Relaxed structures from a DFT study of these cases:
- a 2-atom Ni cluster on bare β-Si3N4(0001)
- a single Ni adatom on bare β-Si3N4(0001)
- a 3-atom Ni cluster on bare β-Si3N4(0001)
- a 4-atom Ni cluster on bare β-Si3N4(0001)
- a 5-atom Ni cluster on bare β-Si3N4(0001)
- a 6-atom Ni cluster on bare β-Si3N4(0001)

They can include metastable forms and reference structures, such as a clean host or a free molecule. Learned potentials proposed many of the starting structures, and made any amorphous part.

A slab (H18N60Ni6Si45, net moment 6 μB), relaxed in r2SCAN+rVV10 with the first 60 atoms held:
129
Lattice="13.1581 0 0 -6.5791 11.3953 0 0 0 25.8" pbc="T T F"
H 10.907 0.976 2
H 6.859 1.36 2
H 1.971 1.461 2
H 4.328 4.775 2
H 0.28 5.159 2
H 8.55 5.26 2
H -2.251 8.573 2
H 6.859 8.957 2
H 1.971 9.058 2
H 4.547 1.866 2.36
H -0.658 2.726 2.36
H 9.269 3.005 2.36
H -2.032 5.664 2.36
H 5.922 6.525 2.36
H 2.69 6.803 2.36
H 4.547 9.463 2.36
H -0.657 10.323 2.36
H -3.889 10.601 2.36
N 8.772 0 3.197
Si 10.487 0.212 3.197
Si 7.731 1.379 3.197
Si 1.52 2.207 3.197
N -0.204 2.392 3.197
N 4.609 2.426 3.197
N 8.752 2.779 3.197
N 2.193 3.798 3.197
Si 3.908 4.011 3.197
Si 1.152 5.177 3.197
Si 8.099 6.006 3.197
N -1.97 6.225 3.197
N 6.376 6.19 3.197
N 2.173 6.577 3.197
N -4.386 7.597 3.197
Si -2.672 7.809 3.197
Si 7.731 8.975 3.197
Si 1.52 9.804 3.197
N -0.204 9.989 3.197
N 4.609 10.023 3.197
N -4.406 10.375 3.197
N 4.386 0 4.649
N 10.985 1.02 4.649
N 1.97 1.372 4.649
N 6.782 1.406 4.649
Si 5.059 1.591 4.649
Si -1.152 2.42 4.649
Si 9.251 3.586 4.649
N -2.193 3.798 4.649
N 4.406 4.818 4.649
N 0.203 5.205 4.649
N 8.549 5.171 4.649
Si -1.52 5.39 4.649
Si 5.427 6.218 4.649
Si 2.672 7.384 4.649
N 4.386 7.597 4.649
N -2.173 8.617 4.649
N 1.97 8.969 4.649
N 6.782 9.003 4.649
Si 5.059 9.188 4.649
Si -1.152 10.017 4.649
Si -3.908 11.183 4.649
Si 7.78 8.972 6.046
N 8.737 0.008 6.106
Si 10.445 0.216 6.077
Si 7.72 1.415 6.117
Si 1.522 2.225 6.059
N -0.212 2.351 6.116
N 4.631 2.398 6.114
N 8.759 2.81 6.117
N 2.207 3.818 6.122
Si 3.946 3.986 6.113
Si 1.168 5.202 6.078
Si 8.073 6.002 6.107
N -1.904 6.205 6.128
N 6.346 6.187 6.109
N 2.139 6.637 6.125
N -4.36 7.574 6.087
Si -2.647 7.774 6.075
Si 1.473 9.818 6.071
N -0.252 9.946 6.126
N 4.607 10.045 6.07
N -4.425 10.41 6.106
N 6.796 8.872 7.412
N 10.88 1.012 7.545
N 2.119 1.473 7.508
Si 5.119 9.199 7.474
N 6.786 1.35 7.567
Si 5.042 1.52 7.601
Si -1.164 2.352 7.615
Si 9.271 3.626 7.601
N -2.15 3.776 7.632
N 4.395 4.827 7.564
N 0.262 5.088 7.579
N 8.513 5.211 7.58
Si 5.375 6.256 7.565
Si 2.615 7.449 7.637
N 4.341 7.65 7.602
N -2.292 8.619 7.56
N 2.029 9.084 7.558
Si -4 11.175 7.647
Si -1.477 5.376 7.656
Si -1.195 9.977 7.657
N -2.263 11.339 7.663
Si 1.448 2.389 8.746
Si 1.432 5.261 8.802
Si -2.788 7.541 8.777
Si 1.335 10.038 8.789
Si 10.518 0.115 8.987
N -0.144 2.025 8.987
N 4.613 2.388 9
N 8.774 2.817 9.01
N -1.947 6.196 9.037
Si 7.642 8.969 8.956
N -0.246 9.975 9.043
N 4.874 10.049 8.99
N -4.882 10.542 8.982
Si 7.675 1.518 9.097
Si 4.097 4.004 9.107
Si 7.983 5.952 9.11
N 6.277 6.448 9.052
N 2.185 6.654 9.052
N 8.74 7.597 9.25
N 8.79 0.022 9.296
N 2.228 3.813 9.28
Ni 6.32 11.391 9.363
Ni 5.619 8.267 9.622
Ni 5.968 2.571 10.276
Ni 7.981 3.946 10.279
Ni 5.776 5.064 10.316
Ni 6.583 3.835 12.08

A slab (H18N60Ni6Si45), relaxed in PBEsol with the first 60 atoms held:
129
Lattice="13.1581 0 0 -6.5791 11.3953 0 0 0 25.8" pbc="T T F"
H 10.907 0.976 2
H 6.859 1.36 2
H 1.971 1.461 2
H 4.328 4.775 2
H 0.28 5.159 2
H 8.55 5.26 2
H -2.251 8.573 2
H 6.859 8.957 2
H 1.971 9.058 2
H 4.547 1.866 2.36
H -0.658 2.726 2.36
H 9.269 3.005 2.36
H -2.032 5.664 2.36
H 5.922 6.525 2.36
H 2.69 6.803 2.36
H 4.547 9.463 2.36
H -0.657 10.323 2.36
H -3.889 10.601 2.36
N 8.772 0 3.197
Si 10.487 0.212 3.197
Si 7.731 1.379 3.197
Si 1.52 2.207 3.197
N -0.204 2.392 3.197
N 4.609 2.426 3.197
N 8.752 2.779 3.197
N 2.193 3.798 3.197
Si 3.908 4.011 3.197
Si 1.152 5.177 3.197
Si 8.099 6.006 3.197
N -1.97 6.225 3.197
N 6.376 6.19 3.197
N 2.173 6.577 3.197
N -4.386 7.597 3.197
Si -2.672 7.809 3.197
Si 7.731 8.975 3.197
Si 1.52 9.804 3.197
N -0.204 9.989 3.197
N 4.609 10.023 3.197
N -4.406 10.375 3.197
N 4.386 0 4.649
N 10.985 1.02 4.649
N 1.97 1.372 4.649
N 6.782 1.406 4.649
Si 5.059 1.591 4.649
Si -1.152 2.42 4.649
Si 9.251 3.586 4.649
N -2.193 3.798 4.649
N 4.406 4.818 4.649
N 0.203 5.205 4.649
N 8.549 5.171 4.649
Si -1.52 5.39 4.649
Si 5.427 6.218 4.649
Si 2.672 7.384 4.649
N 4.386 7.597 4.649
N -2.173 8.617 4.649
N 1.97 8.969 4.649
N 6.782 9.003 4.649
Si 5.059 9.188 4.649
Si -1.152 10.017 4.649
Si -3.908 11.183 4.649
N 8.775 0.001 6.138
Si 10.508 0.205 6.123
Si 7.759 1.406 6.098
Si 1.484 2.239 6.071
N -0.231 2.405 6.11
N 4.603 2.398 6.105
N 8.743 2.831 6.131
N 2.186 3.825 6.128
Si 3.903 3.991 6.101
Si 1.146 5.219 6.094
Si 8.089 6.028 6.075
N -1.899 6.225 6.129
N 6.359 6.162 6.118
N 2.155 6.632 6.131
N -4.378 7.61 6.108
Si -2.653 7.786 6.083
Si 7.719 8.968 6.112
Si 1.519 9.799 6.092
N -0.222 9.94 6.116
N 4.633 10.008 6.113
N -4.421 10.371 6.078
N 1.991 1.404 7.474
N 6.8 1.359 7.531
Si 5.108 1.52 7.516
N 8.686 5.32 7.513
Si -3.948 11.202 7.492
N 10.947 1.058 7.568
Si -1.153 2.445 7.617
Si 9.219 3.669 7.628
N 4.416 4.709 7.593
N 0.227 5.093 7.585
Si 5.426 6.14 7.626
N 4.414 7.542 7.619
N -2.273 8.649 7.565
N 6.821 8.999 7.594
N 2.062 9.051 7.585
Si 5.062 9.149 7.597
Si -1.11 9.948 7.648
N -2.195 11.343 7.617
N 10.947 3.808 7.666
Si -1.512 5.403 7.68
Si 2.674 7.39 7.675
Si 1.464 5.125 8.78
Si -2.808 7.605 8.806
Si 1.428 10.123 8.779
Si 8.049 6.09 8.928
Si 1.555 2.087 9.044
N -0.139 2.45 9.037
N 8.449 3.071 9.043
N 6.39 5.964 9.031
N 2.238 6.518 9.045
N -0.177 10.045 9.04
N 4.504 9.982 8.984
Si 10.588 0.225 9.085
Si 7.654 1.575 9.073
N 4.483 2.137 9.061
Si 4.061 3.849 9.065
N -2.012 6.226 9.071
N -4.278 10.491 9.09
Si 7.64 9.165 9.161
N 8.788 0.177 9.285
N 2.3 3.703 9.286
N 8.705 7.675 9.319
Ni 3.519 0.554 9.491
Ni 6.878 4.168 9.534
Ni 1.233 0.151 10.139
Ni 5.921 10.328 10.113
Ni 12.187 1.361 10.237
Ni 5.848 2.261 10.241

A slab (H18N60Ni6Si45), relaxed in rev-vdW-DF2 with the first 60 atoms held:
129
Lattice="13.1581 0 0 -6.5791 11.3953 0 0 0 25.8" pbc="T T F"
H 10.907 0.976 2
H 6.859 1.36 2
H 1.971 1.461 2
H 4.328 4.775 2
H 0.28 5.159 2
H 8.55 5.26 2
H -2.251 8.573 2
H 6.859 8.957 2
H 1.971 9.058 2
H 4.547 1.866 2.36
H -0.658 2.726 2.36
H 9.269 3.005 2.36
H -2.032 5.664 2.36
H 5.922 6.525 2.36
H 2.69 6.803 2.36
H 4.547 9.463 2.36
H -0.657 10.323 2.36
H -3.889 10.601 2.36
N 8.772 0 3.197
Si 10.487 0.212 3.197
Si 7.731 1.379 3.197
Si 1.52 2.207 3.197
N -0.204 2.392 3.197
N 4.609 2.426 3.197
N 8.752 2.779 3.197
N 2.193 3.798 3.197
Si 3.908 4.011 3.197
Si 1.152 5.177 3.197
Si 8.099 6.006 3.197
N -1.97 6.225 3.197
N 6.376 6.19 3.197
N 2.173 6.577 3.197
N -4.386 7.597 3.197
Si -2.672 7.809 3.197
Si 7.731 8.975 3.197
Si 1.52 9.804 3.197
N -0.204 9.989 3.197
N 4.609 10.023 3.197
N -4.406 10.375 3.197
N 4.386 0 4.649
N 10.985 1.02 4.649
N 1.97 1.372 4.649
N 6.782 1.406 4.649
Si 5.059 1.591 4.649
Si -1.152 2.42 4.649
Si 9.251 3.586 4.649
N -2.193 3.798 4.649
N 4.406 4.818 4.649
N 0.203 5.205 4.649
N 8.549 5.171 4.649
Si -1.52 5.39 4.649
Si 5.427 6.218 4.649
Si 2.672 7.384 4.649
N 4.386 7.597 4.649
N -2.173 8.617 4.649
N 1.97 8.969 4.649
N 6.782 9.003 4.649
Si 5.059 9.188 4.649
Si -1.152 10.017 4.649
Si -3.908 11.183 4.649
N 8.776 0.003 6.138
Si 10.51 0.205 6.128
Si 7.756 1.408 6.105
Si 1.484 2.234 6.08
N -0.233 2.401 6.116
N 4.606 2.397 6.111
N 8.742 2.833 6.136
N 2.188 3.821 6.129
Si 3.906 3.992 6.108
Si 1.149 5.217 6.099
Si 8.087 6.024 6.083
N -1.9 6.224 6.133
N 6.356 6.16 6.124
N 2.157 6.632 6.136
N -4.381 7.609 6.11
Si -2.655 7.785 6.088
Si 7.72 8.972 6.118
Si 1.517 9.801 6.096
N -0.224 9.94 6.123
N 4.636 10.007 6.119
N -4.42 10.377 6.087
N 1.987 1.407 7.495
N 6.803 1.361 7.546
Si 5.109 1.526 7.529
N 8.677 5.317 7.529
Si -3.948 11.204 7.511
N 10.946 1.05 7.583
Si -1.158 2.441 7.626
Si 9.219 3.667 7.639
N 4.414 4.71 7.605
N 0.234 5.099 7.593
Si 5.423 6.142 7.637
N 4.411 7.546 7.625
N -2.275 8.643 7.575
N 6.825 9.001 7.607
N 2.054 9.052 7.595
Si 5.066 9.15 7.608
N -2.195 11.347 7.621
N 10.947 3.81 7.667
Si -1.504 5.402 7.687
Si 2.67 7.394 7.684
Si -1.117 9.945 7.656
Si 1.444 5.141 8.817
Si -2.784 7.611 8.841
Si 1.418 10.093 8.816
N 6.387 5.986 9.047
Si 8.048 6.087 8.952
N 4.517 9.981 9.003
Si 10.585 0.22 9.107
Si 7.662 1.564 9.092
Si 1.536 2.097 9.062
N 4.499 2.153 9.081
N -0.155 2.454 9.052
N 8.466 3.056 9.06
Si 4.057 3.865 9.093
N -1.994 6.223 9.087
N 2.233 6.532 9.065
N -0.191 10.031 9.058
N -4.288 10.491 9.106
Si 7.646 9.153 9.18
N 8.783 0.155 9.301
N 2.288 3.712 9.301
N 8.72 7.669 9.335
Ni 3.537 0.554 9.55
Ni 6.873 4.166 9.587
Ni 1.237 0.168 10.196
Ni 5.927 10.3 10.177
Ni 12.155 1.382 10.293
Ni 5.859 2.212 10.303

A slab (H18N60Ni6Si45, net moment 2 μB), relaxed in PBEsol with the first 60 atoms held:
129
Lattice="13.1581 0 0 -6.5791 11.3953 0 0 0 25.8" pbc="T T F"
H 10.907 0.976 2
H 6.859 1.36 2
H 1.971 1.461 2
H 4.328 4.775 2
H 0.28 5.159 2
H 8.55 5.26 2
H -2.251 8.573 2
H 6.859 8.957 2
H 1.971 9.058 2
H 4.547 1.866 2.36
H -0.658 2.726 2.36
H 9.269 3.005 2.36
H -2.032 5.664 2.36
H 5.922 6.525 2.36
H 2.69 6.803 2.36
H 4.547 9.463 2.36
H -0.657 10.323 2.36
H -3.889 10.601 2.36
N 8.772 0 3.197
Si 10.487 0.212 3.197
Si 7.731 1.379 3.197
Si 1.52 2.207 3.197
N -0.204 2.392 3.197
N 4.609 2.426 3.197
N 8.752 2.779 3.197
N 2.193 3.798 3.197
Si 3.908 4.011 3.197
Si 1.152 5.177 3.197
Si 8.099 6.006 3.197
N -1.97 6.225 3.197
N 6.376 6.19 3.197
N 2.173 6.577 3.197
N -4.386 7.597 3.197
Si -2.672 7.809 3.197
Si 7.731 8.975 3.197
Si 1.52 9.804 3.197
N -0.204 9.989 3.197
N 4.609 10.023 3.197
N -4.406 10.375 3.197
N 4.386 0 4.649
N 10.985 1.02 4.649
N 1.97 1.372 4.649
N 6.782 1.406 4.649
Si 5.059 1.591 4.649
Si -1.152 2.42 4.649
Si 9.251 3.586 4.649
N -2.193 3.798 4.649
N 4.406 4.818 4.649
N 0.203 5.205 4.649
N 8.549 5.171 4.649
Si -1.52 5.39 4.649
Si 5.427 6.218 4.649
Si 2.672 7.384 4.649
N 4.386 7.597 4.649
N -2.173 8.617 4.649
N 1.97 8.969 4.649
N 6.782 9.003 4.649
Si 5.059 9.188 4.649
Si -1.152 10.017 4.649
Si -3.908 11.183 4.649
Si 7.785 8.967 6.046
N 8.732 0.006 6.108
Si 10.438 0.224 6.08
Si 7.721 1.414 6.115
Si 1.529 2.224 6.072
N -0.209 2.35 6.122
N 4.632 2.397 6.123
N 8.757 2.814 6.128
N 2.211 3.82 6.137
Si 3.949 3.99 6.124
Si 1.163 5.198 6.089
Si 8.074 5.998 6.115
N -1.896 6.206 6.138
N 6.346 6.19 6.114
N 2.133 6.64 6.132
N -4.354 7.569 6.096
Si -2.64 7.777 6.086
Si 1.473 9.813 6.079
N -0.255 9.941 6.135
N 4.606 10.054 6.068
N -4.427 10.409 6.112
N 6.787 8.859 7.407
N 10.864 1.027 7.544
N 2.144 1.474 7.52
Si 5.111 9.212 7.475
N 6.785 1.333 7.562
Si 5.037 1.512 7.61
Si -1.155 2.35 7.626
Si 9.272 3.618 7.626
N -2.148 3.776 7.643
N 4.406 4.828 7.579
N 0.262 5.072 7.601
N 8.497 5.206 7.601
Si 5.369 6.268 7.569
N 4.33 7.66 7.611
N -2.295 8.622 7.58
N 2.034 9.089 7.572
Si -1.48 5.378 7.674
Si 2.602 7.444 7.652
Si -1.186 9.978 7.675
Si -4.009 11.164 7.664
N -2.268 11.332 7.68
Si 1.451 2.373 8.771
Si 1.465 5.23 8.812
Si -2.823 7.534 8.785
Si 1.347 10.064 8.8
Si 10.546 0.141 9.008
N -0.153 1.999 9.013
N 4.684 2.385 9.036
Si 7.612 8.982 8.955
N 4.875 10.036 9.016
N -4.908 10.552 9.001
Si 7.661 1.527 9.084
N 8.797 2.808 9.053
Si 7.942 5.96 9.118
N -1.978 6.185 9.064
N 6.247 6.494 9.073
N 2.192 6.645 9.076
N -0.24 9.997 9.071
Si 4.169 4.027 9.151
N 8.8 0.049 9.334
N 2.265 3.789 9.315
N 8.704 7.6 9.283
Ni 12.822 0.001 9.364
Ni 5.568 8.282 9.602
Ni 6.03 2.695 10.244
Ni 7.983 3.95 10.28
Ni 5.923 5.09 10.334
Ni 6.616 3.876 12.094

A slab (H18N60Ni6Si45, net moment 2 μB), relaxed in rev-vdW-DF2 with the first 60 atoms held:
129
Lattice="13.1581 0 0 -6.5791 11.3953 0 0 0 25.8" pbc="T T F"
H 10.907 0.976 2
H 6.859 1.36 2
H 1.971 1.461 2
H 4.328 4.775 2
H 0.28 5.159 2
H 8.55 5.26 2
H -2.251 8.573 2
H 6.859 8.957 2
H 1.971 9.058 2
H 4.547 1.866 2.36
H -0.658 2.726 2.36
H 9.269 3.005 2.36
H -2.032 5.664 2.36
H 5.922 6.525 2.36
H 2.69 6.803 2.36
H 4.547 9.463 2.36
H -0.657 10.323 2.36
H -3.889 10.601 2.36
N 8.772 0 3.197
Si 10.487 0.212 3.197
Si 7.731 1.379 3.197
Si 1.52 2.207 3.197
N -0.204 2.392 3.197
N 4.609 2.426 3.197
N 8.752 2.779 3.197
N 2.193 3.798 3.197
Si 3.908 4.011 3.197
Si 1.152 5.177 3.197
Si 8.099 6.006 3.197
N -1.97 6.225 3.197
N 6.376 6.19 3.197
N 2.173 6.577 3.197
N -4.386 7.597 3.197
Si -2.672 7.809 3.197
Si 7.731 8.975 3.197
Si 1.52 9.804 3.197
N -0.204 9.989 3.197
N 4.609 10.023 3.197
N -4.406 10.375 3.197
N 4.386 0 4.649
N 10.985 1.02 4.649
N 1.97 1.372 4.649
N 6.782 1.406 4.649
Si 5.059 1.591 4.649
Si -1.152 2.42 4.649
Si 9.251 3.586 4.649
N -2.193 3.798 4.649
N 4.406 4.818 4.649
N 0.203 5.205 4.649
N 8.549 5.171 4.649
Si -1.52 5.39 4.649
Si 5.427 6.218 4.649
Si 2.672 7.384 4.649
N 4.386 7.597 4.649
N -2.173 8.617 4.649
N 1.97 8.969 4.649
N 6.782 9.003 4.649
Si 5.059 9.188 4.649
Si -1.152 10.017 4.649
Si -3.908 11.183 4.649
N 8.735 0.007 6.112
Si 10.445 0.222 6.089
Si 7.719 1.415 6.124
Si 1.526 2.218 6.079
N -0.211 2.349 6.127
N 4.635 2.396 6.128
N 8.759 2.812 6.131
N 2.21 3.816 6.135
Si 3.948 3.988 6.124
Si 1.165 5.2 6.094
Si 8.074 5.999 6.115
N -1.898 6.205 6.143
N 6.345 6.19 6.119
N 2.134 6.642 6.137
N -4.358 7.572 6.099
Si -2.642 7.778 6.092
Si 7.777 8.97 6.058
Si 1.472 9.813 6.085
N -0.258 9.938 6.142
N 4.612 10.05 6.082
N -4.427 10.412 6.119
N 6.793 8.852 7.434
N 2.13 1.47 7.538
Si 5.115 9.209 7.5
N 10.865 1.026 7.56
N 6.792 1.347 7.584
Si 5.044 1.519 7.623
Si -1.158 2.355 7.635
Si 9.271 3.619 7.629
N -2.149 3.78 7.641
N 4.399 4.832 7.579
N 0.268 5.08 7.609
N 8.498 5.202 7.6
Si 5.371 6.268 7.579
N 4.333 7.657 7.607
N -2.301 8.616 7.594
N 2.034 9.096 7.584
Si -1.473 5.379 7.681
Si 2.605 7.452 7.659
Si -1.189 9.971 7.688
Si -4.003 11.161 7.679
N -2.26 11.336 7.686
Si 1.46 2.372 8.803
Si 1.44 5.255 8.847
Si -2.803 7.532 8.821
Si 1.346 10.052 8.833
Si 10.544 0.147 9.037
N -0.153 2.042 9.032
N 4.657 2.392 9.046
Si 7.628 8.968 8.983
N 4.871 10.034 9.041
N -4.868 10.526 9.027
Si 7.67 1.546 9.118
N 8.802 2.837 9.078
Si 4.14 4.025 9.136
Si 7.947 5.915 9.126
N -1.957 6.179 9.082
N 6.237 6.451 9.107
N 2.196 6.658 9.093
N -0.245 9.984 9.088
N 8.795 0.052 9.346
N 2.263 3.809 9.328
N 8.71 7.564 9.294
Ni 12.8 0.04 9.423
Ni 5.591 8.272 9.69
Ni 6.004 2.705 10.288
Ni 7.971 3.942 10.361
Ni 5.779 5.101 10.379
Ni 6.545 3.886 12.158
